Relaxed structures: P31c Si3N4(10-10) on F-43m VFeSb(110)

1 cell of Si3N4(10-10) on 2 of VFeSb(110), with [0001] along [001]; the film is strained by +4.8% and +2.2% in the plane and −2.1% along its normal. The learned potential PET-MAD placed the film on the substrate, for up to three pairs of terminations. DFT then relaxed up to 6 Å on each side of the interface, with the rest of the substrate held and the rest of the film rigid, and the same atoms of each slab alone.

The interface (22 Fe, 48 N, 22 Sb, 36 Si and 22 V atoms), relaxed in r2SCAN+rVV10:
150
Lattice="0 5.7383 0 -8.1151 0 0 0 0 56" pbc="T T F"
Sb -4.058 2.68 7.205
Sb -0.001 2.68 7.205
Fe -6.086 4.205 7.631
Fe -2.029 4.205 7.631
V -4.059 5.588 7.629
V -0.002 5.588 7.629
V -6.086 2.849 9.33
V -2.029 2.849 9.33
Fe -4.059 1.352 9.409
Fe -0.002 1.352 9.409
Sb -6.088 5.712 9.541
Sb -2.03 5.712 9.541
Sb -4.059 2.826 11.43
Sb -0.002 2.826 11.43
Fe -6.089 4.268 11.543
Fe -2.031 4.268 11.543
V -4.057 5.696 11.526
V 0.001 5.696 11.526
Sb -6.086 0 13.506
Sb -2.029 0 13.506
Fe -4.058 1.435 13.506
Fe 0 1.435 13.506
V -6.086 2.869 13.506
V -2.029 2.869 13.506
V -4.058 0 15.535
V 0 0 15.535
Sb -4.058 2.869 15.535
Sb 0 2.869 15.535
Fe -6.086 4.304 15.535
Fe -2.029 4.304 15.535
Sb -6.086 0 17.563
Sb -2.029 0 17.563
Fe -4.058 1.435 17.563
Fe 0 1.435 17.563
V -6.086 2.869 17.563
V -2.029 2.869 17.563
V -4.058 0 19.592
V 0 0 19.592
Sb -4.058 2.869 19.592
Sb 0 2.869 19.592
Fe -6.086 4.304 19.592
Fe -2.029 4.304 19.592
Sb -6.086 0 21.621
Sb -2.029 0 21.621
Fe -4.058 1.435 21.621
Fe 0 1.435 21.621
V -6.086 2.869 21.621
V -2.029 2.869 21.621
V -4.059 0.014 23.614
V -0.019 5.73 23.64
Sb -8.106 2.868 23.654
Sb -4.048 2.886 23.652
Fe -6.082 4.32 23.655
Fe -2.015 4.311 23.653
Sb -6.088 0.111 25.598
Sb -2.094 5.735 25.646
Fe -4.04 1.495 25.693
Fe -0.078 1.463 25.719
V -1.954 2.882 25.735
V -6.086 2.955 25.697
V -0.102 5.552 27.427
Fe -6.004 4.451 27.63
V -4.046 5.682 27.613
Sb -4.023 2.932 27.699
Sb -8.048 2.848 27.864
Fe -2.021 4.394 28.038
N -1.487 0.432 29.038
N -6.995 5.602 28.968
N -4.296 0.686 29.3
Si -5.478 5.215 29.639
Si -8.077 0.988 29.656
Si -2.778 0.766 30.124
Si -1.901 3.787 30.499
N -2.698 2.261 31.024
N -5.642 4.734 31.247
N -2.84 5.123 31.185
N -7.871 0.851 31.352
N -0.33 3.71 31.505
Si -7.288 4.994 31.857
Si -4.191 4.98 32.239
Si -0.161 2.184 32.398
Si -3.171 2.118 32.725
N -4.39 0.834 32.999
N -3.879 3.639 33.301
N -1.565 1.875 33.389
N -6.943 2.343 33.532
N -6.854 5.222 33.529
Si -5.929 0.95 33.88
Si -6.98 3.797 34.51
Si -3.913 3.796 35.038
Si -1.333 2.157 35.081
N -0.475 3.71 35.27
N -5.581 0.919 35.583
N -3.043 2.344 35.568
N -5.583 3.787 35.573
N -3.043 5.215 35.587
N -0.475 0.84 35.889
Si -3.913 0.928 36.12
Si -1.334 5.027 36.078
Si -6.975 0.915 36.662
Si -5.932 3.794 37.269
N -6.941 5.183 37.632
N -6.841 2.337 37.654
N -1.565 4.695 37.766
N -3.851 0.796 37.858
N -4.399 3.691 38.151
Si -3.19 4.982 38.38
Si -0.154 4.984 38.764
Si -4.215 2.115 38.958
Si -7.247 2.113 39.337
N -0.342 0.824 39.567
N -7.907 3.665 39.864
N -5.624 1.824 39.957
N -2.883 2.313 40.086
N -2.778 5.204 40.062
Si -1.874 0.925 40.449
Si -2.919 3.783 41.057
Si -5.391 2.157 41.644
Si -7.97 3.796 41.601
N -4.533 3.71 41.833
N -1.524 0.919 42.146
N -7.1 2.344 42.131
N -1.526 3.787 42.136
N -7.101 5.215 42.15
N -4.532 0.84 42.452
Si -5.392 5.027 42.641
Si -7.97 0.928 42.683
Si -2.918 0.915 43.225
Si -1.867 3.792 43.824
N -2.757 2.321 44.218
N -2.888 5.171 44.184
N -5.636 4.717 44.327
N -7.929 0.81 44.429
N -0.345 3.699 44.702
Si -7.281 4.978 44.942
Si -4.199 4.933 45.316
Si -0.153 2.153 45.548
Si -3.136 2.126 45.9
N -4.347 0.81 46.134
N -3.828 3.648 46.4
N -6.832 2.392 46.544
Si -5.974 0.97 46.576
N -1.543 1.903 46.579
N -6.842 5.264 46.6
Si -6.899 3.867 47.751
Si -1.489 2.76 48.117
Si -4.116 3.534 48.153
N -0.279 3.757 48.418
N -5.559 3.95 48.702
N -2.949 2.657 48.849

The strained slab of P31c Si3N4(10-10) alone (48 N and 36 Si atoms), relaxed in r2SCAN+rVV10:
84
Lattice="0 5.7383 0 -8.1151 0 0 0 0 33.6" pbc="T T F"
N -6.86 5.576 6.765
N -4.153 0.747 7.223
N -1.553 5.346 7.464
Si -0.025 0.225 7.639
Si -5.452 5.64 7.622
Si -2.815 0.691 8.174
Si -1.818 4.034 8.791
N -2.565 2.355 8.956
N -5.598 4.817 9.154
N -7.873 0.773 9.28
N -0.249 3.708 9.532
N -2.843 5.224 9.463
Si -7.182 4.979 9.869
Si -0.179 2.116 10.338
Si -4.272 5.01 10.302
Si -3.179 2.141 10.68
N -4.426 0.885 11.014
N -3.948 3.621 11.304
N -1.581 1.878 11.368
N -6.982 2.313 11.513
N -6.802 5.198 11.528
Si -5.938 0.969 11.889
Si -7 3.767 12.503
Si -3.933 3.776 13.035
Si -1.353 2.137 13.078
N -0.496 3.69 13.267
N -5.602 0.899 13.58
N -3.063 2.325 13.565
N -5.603 3.767 13.57
N -3.063 5.195 13.584
N -0.495 0.82 13.886
Si -3.933 0.908 14.117
Si -1.355 5.007 14.075
Si -6.995 0.895 14.659
Si -5.952 3.774 15.266
N -6.962 5.163 15.629
N -6.861 2.317 15.65
N -1.585 4.675 15.763
N -3.871 0.776 15.855
N -4.419 3.671 16.148
Si -3.21 4.962 16.376
Si -0.174 4.964 16.761
Si -4.235 2.095 16.955
Si -7.267 2.093 17.334
N -0.362 0.804 17.564
N -7.927 3.645 17.861
N -5.644 1.804 17.953
N -2.904 2.293 18.083
N -2.799 5.184 18.059
Si -1.894 0.905 18.446
Si -2.94 3.763 19.054
Si -5.411 2.137 19.641
Si -7.99 3.776 19.598
N -4.553 3.69 19.83
N -1.544 0.899 20.143
N -7.121 2.325 20.128
N -1.546 3.767 20.133
N -7.121 5.195 20.147
N -4.553 0.82 20.449
Si -5.412 5.007 20.638
Si -7.991 0.908 20.68
Si -2.938 0.895 21.221
Si -1.887 3.772 21.82
N -2.777 2.301 22.215
N -2.908 5.152 22.181
N -5.657 4.697 22.323
N -7.949 0.79 22.426
N -0.365 3.679 22.699
Si -7.301 4.958 22.939
Si -4.219 4.913 23.313
Si -0.173 2.133 23.545
Si -3.156 2.106 23.897
N -4.367 0.791 24.131
N -3.848 3.628 24.397
N -6.852 2.372 24.541
Si -5.994 0.95 24.573
N -1.564 1.883 24.576
N -6.862 5.244 24.596
Si -6.919 3.847 25.747
Si -1.509 2.74 26.114
Si -4.136 3.514 26.15
N -0.299 3.737 26.415
N -5.579 3.93 26.699
N -2.969 2.637 26.846

The interface (22 Fe, 48 N, 22 Sb, 36 Si and 22 V atoms), relaxed in r2SCAN+rVV10:
150
Lattice="0 5.7383 0 -8.1151 0 0 0 0 53.76" pbc="T T F"
Sb -4.058 2.68 6.548
Sb -0.001 2.68 6.548
Fe -6.086 4.205 6.974
Fe -2.029 4.205 6.974
V -4.059 5.588 6.972
V -0.002 5.588 6.972
V -6.086 2.849 8.672
V -2.029 2.849 8.672
Fe -4.059 1.352 8.752
Fe -0.002 1.352 8.752
Sb -6.088 5.712 8.884
Sb -2.03 5.712 8.884
Sb -4.059 2.826 10.773
Sb -0.002 2.826 10.773
Fe -6.089 4.268 10.886
Fe -2.031 4.268 10.886
V -4.057 5.696 10.869
V 0.001 5.696 10.869
Sb -6.086 0 12.849
Sb -2.029 0 12.849
Fe -4.058 1.435 12.849
Fe 0 1.435 12.849
V -6.086 2.869 12.849
V -2.029 2.869 12.849
V -4.058 0 14.878
V 0 0 14.878
Sb -4.058 2.869 14.878
Sb 0 2.869 14.878
Fe -6.086 4.304 14.878
Fe -2.029 4.304 14.878
Sb -6.086 0 16.906
Sb -2.029 0 16.906
Fe -4.058 1.435 16.906
Fe 0 1.435 16.906
V -6.086 2.869 16.906
V -2.029 2.869 16.906
V -4.058 0 18.935
V 0 0 18.935
Sb -4.058 2.869 18.935
Sb 0 2.869 18.935
Fe -6.086 4.304 18.935
Fe -2.029 4.304 18.935
Sb -6.086 0 20.964
Sb -2.029 0 20.964
Fe -4.058 1.435 20.964
Fe 0 1.435 20.964
V -6.086 2.869 20.964
V -2.029 2.869 20.964
Sb -0.031 2.914 22.94
V -8.109 0.044 22.983
Sb -4.071 2.832 23.034
Fe -6.091 4.294 23.015
Fe -2.063 4.322 22.98
V -4.047 5.715 23.025
Sb -1.952 0.01 25.026
Fe -8.067 1.516 24.967
V -2.022 2.819 24.975
V -6.205 2.889 24.978
Fe -4.055 1.366 25.115
Sb -6.112 5.732 25.058
Fe -2.209 4.084 26.801
Sb -4.408 2.898 27.003
V -3.977 5.631 27.106
Sb -8.043 2.772 27.152
Fe -6.246 4.61 27.256
V -7.988 5.63 27.312
Si -2.16 2.486 28.437
Si -1.869 5.209 28.735
N -2.915 0.902 28.832
N -5.232 5.17 29.109
N -5.127 2.381 29.171
N -0.26 5.697 29.177
N -2.308 3.753 29.541
Si -4.5 0.893 29.707
Si -5.411 3.762 30.159
Si -7.966 5.353 30.841
N -7.081 3.814 30.997
Si -2.438 3.741 31.208
N -4.114 0.85 31.42
N -1.556 2.277 31.549
N -4.155 3.743 31.48
N -7.079 0.948 31.626
N -1.506 5.19 31.568
Si -7.923 2.499 31.9
Si -2.434 0.847 32.028
Si -5.511 0.857 32.492
Si -4.533 3.72 33.143
N -5.514 2.319 33.486
N -5.414 5.189 33.514
N -0.103 2.797 33.604
N -2.45 0.987 33.751
N -2.959 3.817 34.013
Si -1.75 2.527 34.241
Si -6.829 2.525 34.625
Si -2.775 5.393 34.819
Si -5.807 5.396 35.198
N -7.017 0.946 35.428
N -6.467 3.844 35.725
N -4.184 5.685 35.818
N -1.339 2.305 35.923
N -1.444 5.196 35.947
Si -0.434 0.846 36.31
Si -1.48 3.726 36.918
Si -6.53 3.712 37.462
Si -3.951 5.352 37.505
N -3.093 3.799 37.694
N -0.084 0.851 38.007
N -5.661 2.294 38.011
N -0.086 3.722 37.997
N -5.661 5.164 37.992
N -3.092 0.931 38.313
Si -6.531 0.843 38.544
Si -3.952 2.481 38.502
Si -1.478 0.856 39.086
Si -0.435 3.714 39.693
N -1.444 2.325 40.056
N -1.343 5.171 40.078
N -4.183 2.814 40.19
N -6.469 0.974 40.282
N -7.016 3.817 40.575
Si -5.808 2.527 40.803
Si -2.772 2.525 41.188
Si -6.832 5.393 41.382
Si -1.75 5.396 41.761
N -2.96 0.946 41.991
N -2.409 3.844 42.288
N -0.127 5.685 42.38
N -5.426 2.318 42.482
N -5.5 5.192 42.457
Si -4.529 0.85 42.822
Si -5.548 3.756 43.456
Si -2.516 3.772 43.996
Si -7.981 5.381 44.122
N -7.04 3.87 44.397
N -4.192 0.814 44.495
N -4.176 3.78 44.498
N -1.628 5.218 44.508
N -1.841 2.415 44.782
Si -2.534 0.882 44.927
N -7.121 0.887 45.018
Si -5.505 0.817 45.661
Si -7.277 2.616 45.689
Si -4.591 3.643 46.164
N -5.644 2.373 46.383
Si -1.728 2.643 46.573
N -2.479 1.001 46.757
N -4.969 5.287 46.758
N -0.199 3.002 46.914
N -3.027 3.734 47.053
Si -3.323 5.393 47.163

The strained slab of P31c Si3N4(10-10) alone (48 N and 36 Si atoms), relaxed in r2SCAN+rVV10:
84
Lattice="0 5.7383 0 -8.1151 0 0 0 0 32" pbc="T T F"
Si -3.344 2.504 6.8
N -3.05 0.848 6.94
N -0.23 0.107 7.065
N -4.991 2.395 7.228
N -2.507 3.848 7.226
Si -1.763 5.483 7.419
N -5.67 5.224 7.603
Si -4.614 0.759 7.824
Si -5.532 3.663 8.318
Si -7.306 5.461 8.29
N -7.155 3.732 8.953
Si -2.575 3.717 9.052
N -1.884 5.261 9.205
N -4.211 0.897 9.497
N -1.663 2.321 9.48
N -4.232 3.667 9.499
N -7.064 0.984 9.571
Si -8.015 2.481 9.843
Si -2.551 0.883 10.003
Si -5.587 0.877 10.536
Si -4.573 3.711 11.171
N -5.541 2.314 11.541
N -5.467 5.178 11.518
N -0.157 2.763 11.57
N -2.446 0.957 11.722
N -3.005 3.813 12.009
Si -1.797 2.522 12.237
Si -6.876 2.52 12.622
Si -2.822 5.389 12.816
Si -5.854 5.391 13.195
N -7.064 0.942 13.425
N -6.514 3.839 13.722
N -4.231 5.68 13.815
N -1.385 2.3 13.92
N -1.49 5.191 13.944
Si -0.481 0.841 14.307
Si -1.526 3.721 14.915
Si -6.577 3.708 15.459
Si -3.997 5.347 15.502
N -3.14 3.794 15.691
N -0.131 0.846 16.004
N -5.707 2.289 16.008
N -0.132 3.717 15.993
N -5.707 5.16 15.989
N -3.139 0.926 16.31
Si -6.577 0.838 16.541
Si -3.999 2.477 16.499
Si -1.525 0.851 17.082
Si -0.481 3.71 17.69
N -1.491 2.321 18.053
N -1.39 5.167 18.074
N -4.229 2.809 18.187
N -6.515 0.97 18.279
N -7.063 3.813 18.572
Si -5.854 2.522 18.8
Si -2.818 2.52 19.184
Si -6.879 5.389 19.379
Si -1.796 5.391 19.758
N -3.006 0.942 19.988
N -2.456 3.839 20.285
N -0.173 5.68 20.377
N -5.472 2.313 20.479
N -5.546 5.187 20.454
Si -4.575 0.845 20.819
Si -5.595 3.752 21.452
Si -2.563 3.767 21.993
Si -8.028 5.376 22.119
N -7.087 3.865 22.393
N -4.238 0.809 22.492
N -4.223 3.775 22.495
N -1.675 5.213 22.505
N -1.888 2.41 22.779
Si -2.581 0.877 22.923
N -7.168 0.883 23.015
Si -5.552 0.812 23.658
Si -7.324 2.612 23.686
Si -4.638 3.639 24.161
N -5.691 2.368 24.38
Si -1.775 2.639 24.569
N -2.526 0.996 24.754
N -5.015 5.282 24.755
N -0.246 2.997 24.911
N -3.074 3.729 25.05
Si -3.369 5.388 25.16
